Relaxed point defects in CsInO2 (R-3m)

Each is one defect in a periodic cell, named by the atoms that it adds and removes. Nearby atoms may have rearranged, and its site needn't be the most stable one. Unless it was free, the lattice is the bulk crystal's, which may come from another functional.

One O vacancy (Cs16In16O31), relaxed in r2SCAN:
63
Lattice="6.8429 -3.9508 -6.7015 0 7.9016 -6.7015 0 0 20.1045" pbc="T T T"
O 5.102 -2.946 -4.454
O 0 5.891 -4.454
O 3.421 0.01 -4.439
O 1.719 2.958 -4.439
O 5.135 2.965 -4.429
In 5.123 0.987 -3.338
In 3.417 3.943 -3.338
O 3.421 1.975 -2.252
O 5.116 -0.979 -2.248
O 1.71 4.92 -2.248
Cs 0 0 0.009
Cs 3.419 0.002 -0.012
Cs 1.711 2.96 -0.012
Cs 5.131 2.962 0.025
Cs 5.12 -2.956 0.096
Cs 0 5.912 0.096
O 1.741 1.005 2.247
O 3.42 -1.975 2.273
O 5.141 0.983 2.263
O 0 3.949 2.273
O 3.422 3.96 2.263
In 1.718 -0.992 3.347
In 0 1.984 3.347
In 5.136 -0.98 3.364
In 3.425 1.978 3.353
In 1.72 4.938 3.364
O 5.131 -2.963 4.448
O 5.137 2.966 4.438
O 0 5.925 4.448
O 3.437 0.009 4.454
O 1.727 2.972 4.454
Cs 3.423 -1.977 6.68
Cs 5.135 0.989 6.69
Cs 0 3.953 6.68
Cs 3.424 3.952 6.69
Cs 1.723 0.995 6.798
O 1.708 -0.986 8.974
O 5.124 -0.993 8.964
O 0 1.972 8.974
O 3.423 1.976 8.974
O 1.702 4.934 8.964
In 5.125 2.959 10.048
In 5.133 -2.964 10.052
In 0 0 10.088
In 3.426 -0.008 10.065
In 1.706 2.971 10.065
In 0 5.927 10.052
O 1.712 0.988 11.149
O 3.422 -1.976 11.151
O 5.132 0.969 11.155
O 0 3.952 11.151
O 3.406 3.96 11.155
Cs 1.712 -0.989 13.428
Cs 5.132 -0.991 13.391
Cs 0 1.977 13.428
Cs 3.42 1.974 13.381
Cs 1.708 4.94 13.391
O 0 0 15.661
In 3.418 -1.973 16.756
In 1.71 0.987 16.753
In 0 3.946 16.756
O 1.705 -0.985 17.841
O 0 1.969 17.841
